Relaxed surfaces of MnAl3 (P-6m2)

Miller indices refer to the conventional cell with roughly a = 7.7 Å, c = 7.8 Å. A slab's termination, or an adsorbate's site, needn't be the most stable one. Unless it was free, the lattice is the bulk crystal's, which may come from another functional.

A (0001) slab (84 Al and 28 Mn atoms, net moment 8.5 μB), relaxed in r2SCAN with the first 57 atoms held:
112
Lattice="7.7526 0 0 0 13.428 0 0 0 30.3641" pbc="T T F"
Al 3.876 7.161 5.756
Al 0 13.097 5.846
Al 0 2.181 6.39
Al 1.905 5.659 6.394
Al 5.848 5.659 6.394
Al 3.876 9.619 6.747
Al 2.365 12.023 6.71
Al 5.388 12.023 6.71
Al 0 4.444 7.526
Al 2.386 3.089 7.756
Al 5.366 3.089 7.756
Al 0 7.25 7.807
Al 3.876 0.561 7.884
Mn 1.383 0.697 7.919
Mn 6.37 0.697 7.919
Mn 3.876 5.186 7.917
Mn 2.552 7.583 7.943
Mn 5.201 7.583 7.943
Al 1.418 9.786 7.928
Al 6.335 9.786 7.928
Mn 0 11.828 7.981
Al 0 2.625 9.451
Al 1.589 5.393 9.455
Al 6.164 5.393 9.455
Al 3.876 9.479 9.53
Al 2.388 12.053 9.513
Al 5.365 12.053 9.513
Al 0 0 9.929
Al 3.876 6.714 9.929
Al 2.299 1.327 10.309
Al 5.454 1.327 10.309
Al 3.876 4.06 10.309
Al 1.578 8.041 10.309
Al 6.175 8.041 10.309
Al 0 10.774 10.309
Mn 0 1.6 11.93
Mn 3.876 2.238 11.93
Al 1.54 3.587 11.93
Al 6.213 3.587 11.93
Mn 2.491 5.914 11.93
Mn 5.262 5.914 11.93
Al 0 6.254 11.93
Mn 3.876 8.314 11.93
Mn 0 8.952 11.93
Al 2.337 10.301 11.93
Al 5.416 10.301 11.93
Mn 1.385 12.628 11.93
Mn 6.367 12.628 11.93
Al 3.876 12.968 11.93
Al 2.299 1.327 13.552
Al 5.454 1.327 13.552
Al 3.876 4.06 13.552
Al 1.578 8.041 13.552
Al 6.175 8.041 13.552
Al 0 10.774 13.552
Al 0 0 13.932
Al 3.876 6.714 13.932
Al 0 2.556 14.33
Al 1.662 5.435 14.326
Al 6.091 5.435 14.326
Al 3.876 9.265 14.332
Al 2.211 12.153 14.33
Al 5.542 12.153 14.33
Mn 1.382 0.798 15.939
Mn 6.371 0.798 15.939
Mn 0 11.832 15.942
Al 3.876 0.499 15.954
Al 2.369 3.108 15.96
Al 5.384 3.108 15.96
Al 0 4.481 15.956
Mn 3.876 5.121 15.956
Al 0 7.214 15.973
Mn 2.494 7.509 15.958
Mn 5.258 7.509 15.958
Al 1.506 9.821 15.965
Al 6.247 9.821 15.965
Al 3.876 11.189 15.954
Al 0 2.549 17.562
Al 1.654 5.439 17.592
Al 6.098 5.439 17.592
Al 3.876 9.279 17.591
Al 2.208 12.15 17.57
Al 5.545 12.15 17.57
Al 0 -0.001 17.939
Al 3.876 6.717 17.956
Al 2.317 1.334 18.383
Al 5.436 1.334 18.383
Al 3.876 4.034 18.4
Al 1.557 8.06 18.395
Al 6.195 8.06 18.395
Al 0 10.757 18.38
Mn 0 1.567 19.897
Mn 1.356 12.655 19.911
Mn 6.397 12.655 19.911
Mn 2.53 5.931 19.977
Mn 5.222 5.931 19.977
Al 0 6.182 20.004
Mn 3.876 8.277 19.984
Mn 3.876 2.23 20.119
Al 1.459 3.62 20.051
Al 6.294 3.62 20.051
Mn 0 8.959 20.12
Al 2.407 10.361 20.06
Al 5.346 10.361 20.06
Al 3.876 12.874 20.108
Al 2.002 1.18 21.303
Al 5.75 1.18 21.303
Al 0 11.105 21.301
Al 3.876 4.231 21.463
Al 1.717 7.941 21.468
Al 6.035 7.941 21.468
Al 3.876 6.712 22.15

A (0001) slab with Cl added as an adsorbate (84 Al, 1 Cl and 28 Mn atoms, net moment 9.5 μB), relaxed in r2SCAN with the first 57 atoms held:
113
Lattice="7.7526 0 0 0 13.428 0 0 0 30.3641" pbc="T T F"
Al 3.876 6.713 5.733
Al 3.876 4.229 6.424
Al 1.714 7.94 6.425
Al 6.039 7.94 6.425
Al 2.026 1.194 6.577
Al 5.727 1.194 6.577
Al 0 11.07 6.581
Mn 3.876 2.246 7.792
Al 1.459 3.623 7.828
Al 6.294 3.623 7.828
Mn 0 8.942 7.792
Al 2.406 10.354 7.825
Al 5.347 10.354 7.825
Al 3.876 12.874 7.767
Mn 2.528 5.93 7.898
Mn 5.225 5.93 7.898
Al 0 6.178 7.885
Mn 3.876 8.276 7.89
Mn 1.356 12.652 7.94
Mn 6.396 12.652 7.94
Mn 0 1.569 7.956
Al 2.299 1.327 9.513
Al 5.454 1.327 9.513
Al 3.876 4.06 9.513
Al 1.578 8.041 9.513
Al 6.175 8.041 9.513
Al 0 10.774 9.513
Al 0 0 9.893
Al 3.876 6.714 9.893
Al 0 2.546 10.291
Al 1.671 5.441 10.291
Al 6.081 5.441 10.291
Al 3.876 9.26 10.291
Al 2.205 12.155 10.291
Al 5.548 12.155 10.291
Al 3.876 0.487 11.913
Mn 1.38 0.797 11.913
Mn 6.372 0.797 11.913
Al 2.36 3.113 11.913
Al 5.392 3.113 11.913
Al 0 4.476 11.913
Mn 3.876 5.12 11.913
Al 0 7.201 11.913
Mn 2.496 7.511 11.913
Mn 5.257 7.511 11.913
Al 1.516 9.827 11.913
Al 6.236 9.827 11.913
Al 3.876 11.19 11.913
Mn 0 11.834 11.913
Al 0 2.546 13.534
Al 1.671 5.441 13.534
Al 6.081 5.441 13.534
Al 3.876 9.26 13.534
Al 2.205 12.155 13.534
Al 5.548 12.155 13.534
Al 0 0 13.932
Al 3.876 6.714 13.932
Al 2.308 1.336 14.318
Al 5.445 1.336 14.318
Al 3.876 4.049 14.323
Al 1.572 8.039 14.301
Al 6.181 8.039 14.301
Al 0 10.771 14.301
Mn 2.494 5.918 15.944
Mn 5.259 5.918 15.944
Al 0 6.253 15.944
Mn 3.876 8.313 15.916
Mn 0 8.946 15.908
Al 2.33 10.302 15.913
Al 5.423 10.302 15.913
Mn 1.384 12.638 15.925
Mn 6.369 12.638 15.925
Al 3.876 12.976 15.94
Mn 0 1.591 15.963
Mn 3.876 2.243 15.961
Al 1.538 3.587 15.977
Al 6.215 3.587 15.977
Al 1.592 8.063 17.515
Al 6.16 8.063 17.515
Al 0 10.781 17.494
Al 2.295 1.295 17.568
Al 5.458 1.295 17.568
Al 3.876 4.068 17.582
Al 3.876 6.756 17.899
Al 0 13.383 17.924
Al 3.876 9.49 18.313
Al 2.38 12.035 18.311
Al 5.372 12.035 18.311
Al 0 2.584 18.441
Al 1.606 5.426 18.397
Al 6.147 5.426 18.397
Mn 3.876 5.199 19.94
Mn 2.55 7.582 19.897
Mn 5.202 7.582 19.897
Al 1.405 9.769 19.914
Al 6.348 9.769 19.914
Mn 0 11.81 19.872
Al 3.876 0.577 19.971
Mn 1.388 0.672 19.957
Mn 6.365 0.672 19.957
Al 0 7.261 20.045
Al 2.38 3.097 20.104
Al 5.373 3.097 20.104
Al 0 4.496 20.278
Al 2.397 11.989 21.04
Al 5.356 11.989 21.04
Al 3.876 9.596 21.079
Al 0 2.226 21.352
Al 1.904 5.663 21.459
Al 5.849 5.663 21.459
Al 0 13.083 21.982
Al 3.876 7.155 22.088
Cl 0 12.923 24.103

A (0001) slab with Cl added as an adsorbate (84 Al, 1 Cl and 28 Mn atoms, net moment 7.6 μB), relaxed in r2SCAN with the first 57 atoms held:
113
Lattice="7.7526 0 0 0 13.428 0 0 0 30.3641" pbc="T T F"
Al 3.876 7.161 5.756
Al 0 13.097 5.846
Al 0 2.181 6.39
Al 1.905 5.659 6.394
Al 5.848 5.659 6.394
Al 3.876 9.619 6.747
Al 2.365 12.023 6.71
Al 5.388 12.023 6.71
Al 0 4.444 7.526
Al 2.386 3.089 7.756
Al 5.366 3.089 7.756
Al 0 7.25 7.807
Al 3.876 0.561 7.884
Mn 1.383 0.697 7.919
Mn 6.37 0.697 7.919
Mn 3.876 5.186 7.917
Mn 2.552 7.583 7.943
Mn 5.201 7.583 7.943
Al 1.418 9.786 7.928
Al 6.335 9.786 7.928
Mn 0 11.828 7.981
Al 0 2.625 9.451
Al 1.589 5.393 9.455
Al 6.164 5.393 9.455
Al 3.876 9.479 9.53
Al 2.388 12.053 9.513
Al 5.365 12.053 9.513
Al 0 0 9.929
Al 3.876 6.714 9.929
Al 2.299 1.327 10.309
Al 5.454 1.327 10.309
Al 3.876 4.06 10.309
Al 1.578 8.041 10.309
Al 6.175 8.041 10.309
Al 0 10.774 10.309
Mn 0 1.6 11.93
Mn 3.876 2.238 11.93
Al 1.54 3.587 11.93
Al 6.213 3.587 11.93
Mn 2.491 5.914 11.93
Mn 5.262 5.914 11.93
Al 0 6.254 11.93
Mn 3.876 8.314 11.93
Mn 0 8.952 11.93
Al 2.337 10.301 11.93
Al 5.416 10.301 11.93
Mn 1.385 12.628 11.93
Mn 6.367 12.628 11.93
Al 3.876 12.968 11.93
Al 2.299 1.327 13.552
Al 5.454 1.327 13.552
Al 3.876 4.06 13.552
Al 1.578 8.041 13.552
Al 6.175 8.041 13.552
Al 0 10.774 13.552
Al 0 0 13.932
Al 3.876 6.714 13.932
Al 0 2.557 14.331
Al 1.665 5.436 14.325
Al 6.087 5.434 14.329
Al 3.876 9.264 14.331
Al 2.211 12.154 14.332
Al 5.539 12.151 14.331
Mn 1.38 0.801 15.937
Mn 6.369 0.8 15.938
Mn 7.752 11.833 15.939
Al 3.874 0.498 15.953
Al 2.373 3.109 15.965
Al 5.386 3.11 15.953
Al 0.008 4.482 15.955
Mn 3.877 5.121 15.959
Al 0.001 7.212 15.964
Mn 2.494 7.509 15.955
Mn 5.259 7.507 15.96
Al 1.506 9.822 15.962
Al 6.246 9.819 15.967
Al 3.873 11.182 15.957
Al 7.748 2.553 17.566
Al 1.662 5.438 17.598
Al 6.095 5.429 17.584
Al 3.878 9.267 17.594
Al 2.205 12.156 17.567
Al 5.546 12.152 17.562
Al 7.751 0.002 17.936
Al 3.871 6.717 17.963
Al 2.313 1.334 18.382
Al 5.435 1.33 18.379
Al 3.872 4.036 18.412
Al 6.189 8.048 18.396
Al 1.544 8.062 18.378
Al 0.001 10.763 18.372
Mn 0.003 1.566 19.895
Mn 6.39 12.649 19.904
Mn 1.349 12.654 19.915
Al 6.295 3.612 20.047
Mn 5.236 5.923 19.968
Mn 2.529 5.952 19.97
Al 0.012 6.178 20.03
Mn 3.85 8.267 19.974
Mn 3.879 2.214 20.112
Al 1.451 3.634 20.066
Mn 7.737 8.976 20.094
Al 2.406 10.355 20.094
Al 5.317 10.36 20.059
Al 3.871 12.868 20.103
Al 2 1.187 21.305
Al 5.755 1.17 21.3
Al 7.732 11.101 21.299
Al 3.842 4.217 21.441
Al 1.687 7.954 21.435
Al 6.021 7.987 21.442
Al 3.898 6.7 22.066
Cl 2.345 7.58 23.637

A (0001) slab with Cl added as an adsorbate (84 Al, 1 Cl and 28 Mn atoms, net moment 9.4 μB), relaxed in r2SCAN with the first 57 atoms held:
113
Lattice="7.7526 0 0 0 13.428 0 0 0 30.3641" pbc="T T F"
Al 3.876 6.713 5.733
Al 3.876 4.229 6.424
Al 1.714 7.94 6.425
Al 6.039 7.94 6.425
Al 2.026 1.194 6.577
Al 5.727 1.194 6.577
Al 0 11.07 6.581
Mn 3.876 2.246 7.792
Al 1.459 3.623 7.828
Al 6.294 3.623 7.828
Mn 0 8.942 7.792
Al 2.406 10.354 7.825
Al 5.347 10.354 7.825
Al 3.876 12.874 7.767
Mn 2.528 5.93 7.898
Mn 5.225 5.93 7.898
Al 0 6.178 7.885
Mn 3.876 8.276 7.89
Mn 1.356 12.652 7.94
Mn 6.396 12.652 7.94
Mn 0 1.569 7.956
Al 2.299 1.327 9.513
Al 5.454 1.327 9.513
Al 3.876 4.06 9.513
Al 1.578 8.041 9.513
Al 6.175 8.041 9.513
Al 0 10.774 9.513
Al 0 0 9.893
Al 3.876 6.714 9.893
Al 0 2.546 10.291
Al 1.671 5.441 10.291
Al 6.081 5.441 10.291
Al 3.876 9.26 10.291
Al 2.205 12.155 10.291
Al 5.548 12.155 10.291
Al 3.876 0.487 11.913
Mn 1.38 0.797 11.913
Mn 6.372 0.797 11.913
Al 2.36 3.113 11.913
Al 5.392 3.113 11.913
Al 0 4.476 11.913
Mn 3.876 5.12 11.913
Al 0 7.201 11.913
Mn 2.496 7.511 11.913
Mn 5.257 7.511 11.913
Al 1.516 9.827 11.913
Al 6.236 9.827 11.913
Al 3.876 11.19 11.913
Mn 0 11.834 11.913
Al 0 2.546 13.534
Al 1.671 5.441 13.534
Al 6.081 5.441 13.534
Al 3.876 9.26 13.534
Al 2.205 12.155 13.534
Al 5.548 12.155 13.534
Al 0 0 13.932
Al 3.876 6.714 13.932
Al 2.309 1.337 14.314
Al 5.445 1.336 14.315
Al 3.876 4.05 14.319
Al 1.572 8.04 14.302
Al 6.179 8.037 14.303
Al 0.001 10.767 14.3
Mn 3.879 8.311 15.92
Mn 7.751 8.941 15.91
Al 2.331 10.303 15.922
Al 5.42 10.303 15.914
Mn 1.39 12.641 15.928
Mn 6.371 12.635 15.912
Al 3.882 12.971 15.931
Mn 0.005 1.591 15.958
Mn 3.875 2.248 15.954
Al 1.536 3.591 15.968
Al 6.215 3.585 15.981
Mn 2.493 5.919 15.951
Mn 5.255 5.917 15.95
Al 7.75 6.246 15.954
Al 1.588 8.069 17.524
Al 6.161 8.062 17.524
Al 7.75 10.772 17.5
Al 2.305 1.304 17.563
Al 5.441 1.293 17.567
Al 3.872 4.069 17.585
Al 3.873 6.755 17.909
Al 7.746 13.382 17.902
Al 3.88 9.497 18.322
Al 5.371 12.037 18.321
Al 7.737 2.581 18.44
Al 1.593 5.424 18.419
Al 6.152 5.419 18.418
Al 2.379 12.037 18.353
Mn 7.718 11.822 19.835
Mn 6.363 0.644 19.914
Mn 1.383 0.678 19.946
Mn 2.543 7.595 19.901
Mn 5.194 7.592 19.903
Al 1.381 9.783 19.916
Al 6.324 9.798 19.94
Al 3.888 0.535 19.991
Mn 3.872 5.199 19.951
Al 7.744 7.266 20.04
Al 2.381 3.092 20.099
Al 5.359 3.075 20.103
Al 7.749 4.446 20.322
Al 3.851 9.613 21.095
Al 2.352 11.988 21.134
Al 5.38 12.002 21.187
Al 7.703 2.179 21.416
Al 1.881 5.686 21.458
Al 5.857 5.677 21.457
Al 0.018 13.077 21.937
Al 3.869 7.156 22.089
Cl 6.256 12.314 23.472

A (0001) slab (84 Al and 28 Mn atoms, net moment 8.5 μB), relaxed in r2SCAN with the first 57 atoms held:
112
Lattice="7.7526 0 0 0 13.428 0 0 0 30.3641" pbc="T T F"
Al 3.876 6.713 5.733
Al 3.876 4.229 6.424
Al 1.714 7.94 6.425
Al 6.039 7.94 6.425
Al 2.026 1.194 6.577
Al 5.727 1.194 6.577
Al 0 11.07 6.581
Mn 3.876 2.246 7.792
Al 1.459 3.623 7.828
Al 6.294 3.623 7.828
Mn 0 8.942 7.792
Al 2.406 10.354 7.825
Al 5.347 10.354 7.825
Al 3.876 12.874 7.767
Mn 2.528 5.93 7.898
Mn 5.225 5.93 7.898
Al 0 6.178 7.885
Mn 3.876 8.276 7.89
Mn 1.356 12.652 7.94
Mn 6.396 12.652 7.94
Mn 0 1.569 7.956
Al 2.299 1.327 9.513
Al 5.454 1.327 9.513
Al 3.876 4.06 9.513
Al 1.578 8.041 9.513
Al 6.175 8.041 9.513
Al 0 10.774 9.513
Al 0 0 9.893
Al 3.876 6.714 9.893
Al 0 2.546 10.291
Al 1.671 5.441 10.291
Al 6.081 5.441 10.291
Al 3.876 9.26 10.291
Al 2.205 12.155 10.291
Al 5.548 12.155 10.291
Al 3.876 0.487 11.913
Mn 1.38 0.797 11.913
Mn 6.372 0.797 11.913
Al 2.36 3.113 11.913
Al 5.392 3.113 11.913
Al 0 4.476 11.913
Mn 3.876 5.12 11.913
Al 0 7.201 11.913
Mn 2.496 7.511 11.913
Mn 5.257 7.511 11.913
Al 1.516 9.827 11.913
Al 6.236 9.827 11.913
Al 3.876 11.19 11.913
Mn 0 11.834 11.913
Al 0 2.546 13.534
Al 1.671 5.441 13.534
Al 6.081 5.441 13.534
Al 3.876 9.26 13.534
Al 2.205 12.155 13.534
Al 5.548 12.155 13.534
Al 0 0 13.932
Al 3.876 6.714 13.932
Al 2.309 1.337 14.314
Al 5.443 1.337 14.314
Al 3.876 4.05 14.319
Al 1.572 8.039 14.302
Al 6.181 8.039 14.302
Al 0 10.767 14.3
Mn 3.876 8.309 15.92
Mn 0 8.942 15.907
Al 2.333 10.302 15.918
Al 5.42 10.302 15.918
Mn 1.382 12.636 15.924
Mn 6.37 12.636 15.924
Al 3.876 12.97 15.938
Mn 0 1.59 15.953
Mn 3.876 2.249 15.953
Al 1.535 3.588 15.975
Al 6.217 3.588 15.975
Mn 2.496 5.917 15.951
Mn 5.257 5.917 15.951
Al 0 6.249 15.954
Al 1.589 8.062 17.521
Al 6.164 8.062 17.521
Al 0 10.771 17.496
Al 2.308 1.301 17.563
Al 5.445 1.301 17.563
Al 3.876 4.07 17.585
Al 3.876 6.756 17.908
Al 0 13.388 17.905
Al 3.876 9.496 18.32
Al 2.387 12.039 18.34
Al 5.366 12.039 18.34
Al 0 2.592 18.424
Al 1.592 5.421 18.419
Al 6.16 5.421 18.419
Mn 1.382 0.684 19.936
Mn 6.371 0.684 19.936
Mn 3.876 5.201 19.944
Mn 2.552 7.592 19.903
Mn 5.2 7.592 19.903
Al 1.416 9.785 19.911
Al 6.337 9.785 19.911
Mn 0 11.819 19.86
Al 3.876 0.554 19.978
Al 0 7.262 20.037
Al 2.387 3.09 20.107
Al 5.365 3.09 20.107
Al 0 4.43 20.325
Al 3.876 9.618 21.105
Al 2.361 12.011 21.143
Al 5.391 12.011 21.143
Al 0 2.167 21.467
Al 1.89 5.674 21.451
Al 5.863 5.674 21.451
Al 0 13.078 22.004
Al 3.876 7.157 22.089
